Relaxed crystal structures

(C3AsN3BrF7)(C3AsN3F8)3 (P1), relaxed in HSE06+D3:
{"group": "P1", "cell": {"a": 8.329, "b": 8.194, "c": 13.692, "alpha": 71.78, "beta": 107.66, "gamma": 103.8}, "sites": [["Br", "1a", 0.0516, 0.165, 0.8728], ["C", "1a", 0.9269, 0.2887, 0.129], ["C", "1a", 0.7245, 0.3056, 0.9818], ["C", "1a", 0.661, 0.2163, 0.1399], ["As", "1a", 0.3342, 0.2129, 0.9558], ["N", "1a", 0.6011, 0.25, 0.0341], ["N", "1a", 0.8211, 0.2339, 0.191], ["N", "1a", 0.8878, 0.3261, 0.0249], ["F", "1a", 0.3132, 0.3186, 0.0416], ["F", "1a", 0.3829, 0.4149, 0.8721], ["F", "1a", 0.3995, 0.115, 0.8823], ["F", "1a", 0.0875, 0.308, 0.1758], ["F", "1a", 0.3297, 0.0185, 0.0531], ["F", "1a", 0.6779, 0.3424, 0.8801], ["F", "1a", 0.5505, 0.1629, 0.1955], ["C", "1a", 0.2817, 0.92, 0.38], ["C", "1a", 0.2827, 0.7123, 0.5271], ["C", "1a", 0.215, 0.6497, 0.3695], ["As", "1a", 0.213, 0.3176, 0.5535], ["N", "1a", 0.2378, 0.5873, 0.4751], ["N", "1a", 0.2358, 0.8132, 0.3186], ["N", "1a", 0.3056, 0.8789, 0.4837], ["F", "1a", 0.3299, 0.3025, 0.4734], ["F", "1a", 0.4008, 0.3714, 0.641], ["F", "1a", 0.1939, 0.1032, 0.6167], ["F", "1a", 0.0986, 0.3648, 0.6239], ["F", "1a", 0.3059, 0.0837, 0.3332], ["F", "1a", 0.0287, 0.2947, 0.4564], ["F", "1a", 0.3062, 0.6627, 0.6281], ["F", "1a", 0.1691, 0.5378, 0.3146], ["C", "1a", 0.111, 0.7057, 0.8863], ["C", "1a", 0.3122, 0.6829, 0.0344], ["C", "1a", 0.3775, 0.7678, 0.8765], ["As", "1a", 0.6999, 0.7585, 0.0603], ["N", "1a", 0.4365, 0.733, 0.9825], ["N", "1a", 0.2178, 0.755, 0.825], ["N", "1a", 0.1493, 0.6685, 0.9904], ["F", "1a", 0.7195, 0.6544, 0.9743], ["F", "1a", 0.6495, 0.559, 0.1435], ["F", "1a", 0.9105, 0.7777, 0.122], ["F", "1a", 0.6521, 0.8603, 0.1376], ["F", "1a", 0.9508, 0.6924, 0.8386], ["F", "1a", 0.7199, 0.9546, 0.9678], ["F", "1a", 0.3587, 0.6454, 0.1359], ["F", "1a", 0.4888, 0.8176, 0.8216], ["C", "1a", 0.6892, 0.0919, 0.6122], ["C", "1a", 0.6817, 0.2997, 0.4648], ["C", "1a", 0.745, 0.3628, 0.6218], ["As", "1a", 0.7481, 0.695, 0.4383], ["N", "1a", 0.7231, 0.4248, 0.5164], ["N", "1a", 0.7284, 0.1991, 0.6731], ["N", "1a", 0.6641, 0.1331, 0.5086], ["F", "1a", 0.6312, 0.7091, 0.5187], ["F", "1a", 0.5603, 0.6407, 0.3511], ["F", "1a", 0.7671, 0.9096, 0.3761], ["F", "1a", 0.8625, 0.6492, 0.3674], ["F", "1a", 0.6746, 0.9282, 0.66], ["F", "1a", 0.9323, 0.7164, 0.5358], ["F", "1a", 0.6567, 0.3493, 0.3637], ["F", "1a", 0.7865, 0.4745, 0.6766]]}

AgC12As4N12F31 (P1), relaxed in HSE06+D3:
{"group": "P1", "cell": {"a": 9.173, "b": 8.229, "c": 12.62, "alpha": 78.22, "beta": 109.44, "gamma": 94.91}, "sites": [["Ag", "1a", 0.1431, -0.0981, 0.6141], ["C", "1a", 0.9054, 0.2529, 0.1171], ["C", "1a", 0.6876, 0.2856, 0.9744], ["C", "1a", 0.6885, 0.1839, 0.1541], ["As", "1a", 0.3588, 0.2231, 0.985], ["N", "1a", 0.6027, 0.2295, 0.0435], ["N", "1a", 0.8383, 0.1926, 0.1945], ["N", "1a", 0.8374, 0.3007, 0.0063], ["F", "1a", 0.3729, 0.3137, 0.0988], ["F", "1a", 0.371, 0.4178, 0.9056], ["F", "1a", 0.1632, 0.2184, 0.9377], ["F", "1a", 0.0539, 0.2662, 0.1534], ["F", "1a", 0.3716, 0.0287, 0.0692], ["F", "1a", 0.6132, 0.328, 0.8676], ["F", "1a", 0.6154, 0.1276, 0.2248], ["C", "1a", 0.1559, 0.7835, 0.3906], ["C", "1a", 0.3222, 0.6378, 0.5429], ["C", "1a", 0.2812, 0.5814, 0.3736], ["As", "1a", 0.0642, 0.2005, 0.5565], ["N", "1a", 0.3605, 0.547, 0.4833], ["N", "1a", 0.1794, 0.6988, 0.321], ["N", "1a", 0.22, 0.758, 0.5035], ["F", "1a", 0.1939, 0.2472, 0.4705], ["F", "1a", 0.3726, 0.1333, 0.8768], ["F", "1a", -0.0773, 0.1933, 0.6319], ["F", "1a", 0.1453, 0.3714, 0.6166], ["F", "1a", 0.0623, -0.0937, 0.3459], ["F", "1a", -0.0783, 0.2941, 0.4364], ["F", "1a", 0.393, 0.6106, 0.6524], ["F", "1a", 0.3091, 0.4916, 0.3097], ["C", "1a", 0.1674, 0.7304, 0.8863], ["C", "1a", 0.3786, 0.7012, 0.0355], ["C", "1a", 0.3933, 0.7983, 0.8603], ["As", "1a", 0.7212, 0.7556, 0.0371], ["N", "1a", 0.4704, 0.7543, 0.9713], ["N", "1a", 0.2432, 0.7884, 0.813], ["N", "1a", 0.2284, 0.6868, 0.9973], ["F", "1a", 0.7051, 0.6663, 0.9224], ["F", "1a", 0.6981, 0.562, 0.1129], ["F", "1a", 0.9158, 0.7545, 0.0867], ["F", "1a", 0.7008, 0.8443, 0.1425], ["F", "1a", 1.0199, 0.7178, 0.8433], ["F", "1a", 0.7107, 0.9493, 0.9531], ["F", "1a", 0.4453, 0.662, 0.1431], ["F", "1a", 0.4715, 0.8561, 0.7932], ["C", "1a", 0.5619, 0.1668, 0.5523], ["C", "1a", 0.6308, 0.3668, 0.4338], ["C", "1a", 0.691, 0.3798, 0.6196], ["As", "1a", 0.7587, 0.7064, 0.4809], ["N", "1a", 0.6936, 0.4576, 0.5157], ["N", "1a", 0.6228, 0.2381, 0.6416], ["N", "1a", 0.5653, 0.2213, 0.4478], ["F", "1a", 0.6619, 0.7397, 0.5698], ["F", "1a", 0.5889, 0.7295, 0.3686], ["F", "1a", 0.8104, 0.9107, 0.4539], ["F", "1a", 0.8524, 0.6513, 0.3974], ["F", "1a", 0.4916, 1.0258, 0.5694], ["F", "1a", 0.9239, 0.663, 0.5978], ["F", "1a", 0.6326, 0.4313, 0.3328], ["F", "1a", 0.759, 0.4542, 0.7033]]}

ReC12As3N12F32 (P1), relaxed in r2SCAN:
{"group": "P1", "cell": {"a": 8.153, "b": 8.212, "c": 13.877, "alpha": 71.19, "beta": 108.6, "gamma": 101.89}, "sites": [["Re", "1a", 0.3264, 0.247, 0.9351], ["C", "1a", 0.9321, 0.2925, 0.1201], ["C", "1a", 0.7285, 0.2974, 0.9717], ["C", "1a", 0.6607, 0.2242, 0.126], ["N", "1a", 0.6, 0.2522, 0.0202], ["N", "1a", 0.8233, 0.2431, 0.1798], ["N", "1a", 0.8949, 0.3187, 0.0169], ["F", "1a", 0.2991, 0.3693, 0.0208], ["F", "1a", 0.3811, 0.4579, 0.8423], ["F", "1a", 0.0892, 0.2493, 0.8605], ["F", "1a", 0.3587, 0.1227, 0.8528], ["F", "1a", 0.096, 0.3177, 0.1692], ["F", "1a", 0.2773, 0.0377, 0.0317], ["F", "1a", 0.6791, 0.323, 0.8703], ["F", "1a", 0.5441, 0.1745, 0.1777], ["C", "1a", 0.2937, 0.9177, 0.3826], ["C", "1a", 0.2998, 0.7114, 0.5303], ["C", "1a", 0.2257, 0.6492, 0.3742], ["As", "1a", 0.2441, 0.319, 0.5606], ["N", "1a", 0.2539, 0.5866, 0.4799], ["N", "1a", 0.2443, 0.8121, 0.3218], ["N", "1a", 0.3209, 0.8776, 0.486], ["F", "1a", 0.3583, 0.3051, 0.4783], ["F", "1a", 0.4393, 0.3742, 0.6452], ["F", "1a", 0.239, 0.1044, 0.6251], ["F", "1a", 0.1306, 0.3616, 0.6338], ["F", "1a", 0.3176, 0.0815, 0.3346], ["F", "1a", 0.0502, 0.2941, 0.4662], ["F", "1a", 0.3264, 0.6614, 0.6315], ["F", "1a", 0.1762, 0.5372, 0.3205], ["C", "1a", 0.0797, 0.7087, 0.8824], ["C", "1a", 0.2856, 0.7014, 0.0304], ["C", "1a", 0.3506, 0.777, 0.8744], ["As", "1a", 0.6811, 0.7552, 0.0619], ["N", "1a", 0.4122, 0.748, 0.9803], ["N", "1a", 0.187, 0.758, 0.8219], ["N", "1a", 0.1187, 0.6814, 0.9857], ["F", "1a", 0.6958, 0.643, 0.9793], ["F", "1a", 0.6235, 0.5604, 0.1455], ["F", "1a", 0.8964, 0.7585, 0.1275], ["F", "1a", 0.6367, 0.8674, 0.1349], ["F", "1a", 0.9152, 0.6847, 0.8341], ["F", "1a", 0.7086, 0.9489, 0.9683], ["F", "1a", 0.3349, 0.6729, 0.1317], ["F", "1a", 0.4642, 0.8272, 0.8211], ["C", "1a", 0.7074, 0.082, 0.6121], ["C", "1a", 0.7012, 0.2881, 0.4643], ["C", "1a", 0.7735, 0.3508, 0.6203], ["As", "1a", 0.7557, 0.6802, 0.4335], ["N", "1a", 0.7463, 0.4131, 0.5146], ["N", "1a", 0.7548, 0.1878, 0.6727], ["N", "1a", 0.6808, 0.122, 0.5087], ["F", "1a", 0.6417, 0.6954, 0.5155], ["F", "1a", 0.5603, 0.6242, 0.3494], ["F", "1a", 0.7603, 0.8945, 0.368], ["F", "1a", 0.8695, 0.637, 0.3606], ["F", "1a", 0.6845, 0.9181, 0.6602], ["F", "1a", 0.9496, 0.7061, 0.5276], ["F", "1a", 0.6746, 0.3381, 0.3631], ["F", "1a", 0.8217, 0.463, 0.6737]]}

(C3AsN3BrF7)(C3AsN3F8)3 (P1), relaxed in HSE06+D3:
{"group": "P1", "cell": {"a": 8.37, "b": 8.823, "c": 13.187, "alpha": 67.69, "beta": 110.76, "gamma": 104.24}, "sites": [["Br", "1a", 0.2325, 0.241, 0.0873], ["C", "1a", 0.885, 0.3009, 0.1467], ["C", "1a", 0.68, 0.3114, 0.986], ["C", "1a", 0.6361, 0.1516, 0.1547], ["As", "1a", 0.2887, 0.1704, 0.9523], ["N", "1a", 0.5668, 0.2105, 0.0409], ["N", "1a", 0.7925, 0.1937, 0.2118], ["N", "1a", 0.8394, 0.3601, 0.0343], ["F", "1a", 0.3165, 0.378, 0.8739], ["F", "1a", 0.0789, 0.1368, 0.877], ["F", "1a", 0.3614, 0.124, 0.8625], ["F", "1a", 0.0393, 0.3517, 0.1995], ["F", "1a", 0.2974, -0.0332, 0.0398], ["F", "1a", 0.6265, 0.3648, 0.8762], ["F", "1a", 0.539, 0.0448, 0.2125], ["C", "1a", 0.2747, 0.9088, 0.4075], ["C", "1a", 0.3119, 0.6766, 0.5501], ["C", "1a", 0.2213, 0.6786, 0.3676], ["As", "1a", 0.226, 0.3244, 0.536], ["N", "1a", 0.2593, 0.5868, 0.4789], ["N", "1a", 0.2267, 0.8385, 0.3278], ["N", "1a", 0.3221, 0.8365, 0.5191], ["F", "1a", 0.3279, 0.3426, 0.4386], ["F", "1a", 0.4243, 0.3373, 0.6342], ["F", "1a", 0.1968, 0.1154, 0.5802], ["F", "1a", 0.1284, 0.337, 0.6266], ["F", "1a", 0.276, 0.0667, 0.3722], ["F", "1a", 0.0319, 0.3414, 0.4309], ["F", "1a", 0.3562, 0.5978, 0.6577], ["F", "1a", 0.176, 0.602, 0.2947], ["C", "1a", 0.1039, 0.708, 0.8632], ["C", "1a", 0.3239, 0.6808, 0.0182], ["C", "1a", 0.3625, 0.8094, 0.8441], ["As", "1a", 0.7099, 0.7832, 0.0336], ["N", "1a", 0.4373, 0.7562, 0.9578], ["N", "1a", 0.1986, 0.7873, 0.7928], ["N", "1a", 0.1578, 0.6539, 0.9757], ["F", "1a", 0.7165, 0.7227, 0.9262], ["F", "1a", 0.6768, 0.5776, 0.1128], ["F", "1a", 0.9258, 0.7999, 0.0942], ["F", "1a", 0.67, 0.8395, 0.1325], ["F", "1a", 0.9408, 0.6806, 0.8162], ["F", "1a", 0.71, 0.9849, 0.9465], ["F", "1a", 0.3855, 0.6293, 0.1277], ["F", "1a", 0.4623, 0.8878, 0.7808], ["C", "1a", 0.7112, 0.0858, 0.6005], ["C", "1a", 0.6844, 0.3188, 0.4578], ["C", "1a", 0.7742, 0.3169, 0.6403], ["As", "1a", 0.7761, 0.6707, 0.4726], ["N", "1a", 0.7394, 0.4089, 0.5289], ["N", "1a", 0.7616, 0.1567, 0.68], ["N", "1a", 0.668, 0.1585, 0.4887], ["F", "1a", 0.6726, 0.6542, 0.5685], ["F", "1a", 0.5789, 0.6612, 0.3726], ["F", "1a", 0.8092, 0.8797, 0.4293], ["F", "1a", 0.8743, 0.657, 0.3825], ["F", "1a", 0.7027, 0.9272, 0.636], ["F", "1a", 0.969, 0.6511, 0.5787], ["F", "1a", 0.6443, 0.398, 0.35], ["F", "1a", 0.8239, 0.3941, 0.7133]]}

(C3AsN3BrF7)(C3AsN3F8)3 (P1), relaxed in HSE06+D3:
{"group": "P1", "cell": {"a": 8.193, "b": 8.286, "c": 14.461, "alpha": 72.19, "beta": 113.94, "gamma": 103.68}, "sites": [["Br", "1a", 0.5762, 0.3106, 0.8402], ["C", "1a", 0.8885, 0.2733, 0.1305], ["C", "1a", 0.6545, 0.2737, 0.9827], ["C", "1a", 0.6194, 0.2008, 0.1385], ["As", "1a", 0.2504, 0.1962, 0.9671], ["N", "1a", 0.5382, 0.2252, 0.0345], ["N", "1a", 0.7918, 0.2233, 0.1901], ["N", "1a", 0.8298, 0.2982, 0.029], ["F", "1a", 0.2623, 0.3125, 0.0502], ["F", "1a", 0.2735, 0.3857, 0.879], ["F", "1a", 0.0227, 0.1735, 0.9146], ["F", "1a", 0.2678, 0.0836, 0.8901], ["F", "1a", 0.0608, 0.3006, 0.1775], ["F", "1a", 0.2561, 0.0099, 0.0613], ["F", "1a", 0.5183, 0.1507, 0.193], ["C", "1a", 0.3035, 0.92, 0.3746], ["C", "1a", 0.3433, 0.7159, 0.5173], ["C", "1a", 0.23, 0.6544, 0.3601], ["As", "1a", 0.2703, 0.3301, 0.5351], ["N", "1a", 0.2813, 0.5931, 0.464], ["N", "1a", 0.2394, 0.815, 0.3122], ["N", "1a", 0.3561, 0.8794, 0.4768], ["F", "1a", 0.3613, 0.3141, 0.4508], ["F", "1a", 0.4862, 0.3805, 0.6184], ["F", "1a", 0.2653, 0.1193, 0.5946], ["F", "1a", 0.1838, 0.3745, 0.6134], ["F", "1a", 0.3157, 0.0806, 0.3305], ["F", "1a", 0.0576, 0.308, 0.4446], ["F", "1a", 0.395, 0.6673, 0.6169], ["F", "1a", 0.1672, 0.5445, 0.3044], ["C", "1a", 0.0234, 0.6956, 0.8877], ["C", "1a", 0.2546, 0.6752, 0.0347], ["C", "1a", 0.2942, 0.7459, 0.8816], ["As", "1a", 0.6564, 0.7359, 0.0659], ["N", "1a", 0.3727, 0.7171, 0.9857], ["N", "1a", 0.1218, 0.7368, 0.8292], ["N", "1a", 0.0803, 0.6631, 0.9897], ["F", "1a", 0.6557, 0.6209, 0.9851], ["F", "1a", 0.613, 0.547, 0.1486], ["F", "1a", 0.882, 0.7498, 0.1299], ["F", "1a", 0.6235, 0.849, 0.1372], ["F", "1a", 0.8514, 0.6862, 0.8392], ["F", "1a", 0.6669, 0.9219, 0.9737], ["F", "1a", 0.3197, 0.6441, 0.1343], ["F", "1a", 0.3985, 0.7863, 0.8295], ["C", "1a", 0.7682, 0.108, 0.6055], ["C", "1a", 0.7225, 0.3099, 0.4615], ["C", "1a", 0.8377, 0.3748, 0.6176], ["As", "1a", 0.7915, 0.6977, 0.4393], ["N", "1a", 0.7839, 0.4341, 0.5137], ["N", "1a", 0.8322, 0.2147, 0.6668], ["N", "1a", 0.7124, 0.1465, 0.5032], ["F", "1a", 0.7001, 0.7137, 0.5237], ["F", "1a", 0.5777, 0.6447, 0.3567], ["F", "1a", 0.7971, 0.9083, 0.3801], ["F", "1a", 0.8821, 0.6514, 0.3636], ["F", "1a", 0.759, 0.9477, 0.6508], ["F", "1a", 1.004, 0.721, 0.5307], ["F", "1a", 0.6685, 0.3568, 0.362], ["F", "1a", 0.8992, 0.486, 0.6727]]}

AgC12As4N12F31 (P1), relaxed in HSE06+D3:
{"group": "P1", "cell": {"a": 8.209, "b": 8.298, "c": 14.326, "alpha": 70, "beta": 113.93, "gamma": 104.64}, "sites": [["Ag", "1a", 0.5622, 0.316, 0.8098], ["C", "1a", 0.8872, 0.2822, 0.1255], ["C", "1a", 0.6522, 0.2845, 0.9729], ["C", "1a", 0.6198, 0.2143, 0.1365], ["As", "1a", 0.2728, 0.2175, 0.9595], ["N", "1a", 0.5417, 0.2388, 0.0315], ["N", "1a", 0.7918, 0.235, 0.1877], ["N", "1a", 0.8294, 0.3057, 0.023], ["F", "1a", 0.2682, 0.3368, 0.0359], ["F", "1a", 0.3025, 0.4089, 0.8652], ["F", "1a", 0.0452, 0.2018, 0.8972], ["F", "1a", 0.2905, 0.1018, 0.8836], ["F", "1a", 0.0604, 0.3074, 0.1734], ["F", "1a", 0.2565, 0.0259, 0.0545], ["F", "1a", 0.5179, 0.1655, 0.1928], ["C", "1a", 0.2934, 0.9151, 0.3727], ["C", "1a", 0.3287, 0.7049, 0.5199], ["C", "1a", 0.228, 0.6479, 0.3612], ["As", "1a", 0.2591, 0.3188, 0.5404], ["N", "1a", 0.2734, 0.5826, 0.4674], ["N", "1a", 0.2377, 0.811, 0.3112], ["N", "1a", 0.3396, 0.8705, 0.4768], ["F", "1a", 0.3629, 0.3073, 0.4612], ["F", "1a", 0.4758, 0.3681, 0.6304], ["F", "1a", 0.258, 0.1056, 0.6051], ["F", "1a", 0.1688, 0.3572, 0.6186], ["F", "1a", 0.304, 0.0781, 0.3267], ["F", "1a", 0.051, 0.2947, 0.4474], ["F", "1a", 0.3759, 0.6528, 0.6213], ["F", "1a", 0.1713, 0.5386, 0.3064], ["C", "1a", 0.0299, 0.6933, 0.8912], ["C", "1a", 0.265, 0.6872, 0.0367], ["C", "1a", 0.2976, 0.7552, 0.8791], ["As", "1a", 0.665, 0.7521, 0.0613], ["N", "1a", 0.3798, 0.7309, 0.9841], ["N", "1a", 0.1247, 0.738, 0.8289], ["N", "1a", 0.0905, 0.6677, 0.9944], ["F", "1a", 0.6598, 0.6334, 0.9827], ["F", "1a", 0.6232, 0.5627, 0.1509], ["F", "1a", 0.8907, 0.7668, 0.1238], ["F", "1a", 0.6361, 0.8686, 0.1308], ["F", "1a", 0.8573, 0.6733, 0.8449], ["F", "1a", 0.6729, 0.9379, 0.962], ["F", "1a", 0.3338, 0.6618, 0.1375], ["F", "1a", 0.3985, 0.8003, 0.823], ["C", "1a", 0.7406, 0.0884, 0.6062], ["C", "1a", 0.715, 0.3033, 0.462], ["C", "1a", 0.8174, 0.3533, 0.6222], ["As", "1a", 0.7881, 0.693, 0.4441], ["N", "1a", 0.7747, 0.4221, 0.517], ["N", "1a", 0.801, 0.189, 0.6702], ["N", "1a", 0.6971, 0.1364, 0.5026], ["F", "1a", 0.688, 0.6975, 0.5279], ["F", "1a", 0.5783, 0.6447, 0.3569], ["F", "1a", 0.7984, 0.9083, 0.3867], ["F", "1a", 0.8868, 0.6562, 0.3694], ["F", "1a", 0.7218, 0.9245, 0.6504], ["F", "1a", 0.9959, 0.7083, 0.5411], ["F", "1a", 0.6711, 0.3596, 0.3613], ["F", "1a", 0.8774, 0.459, 0.6799]]}
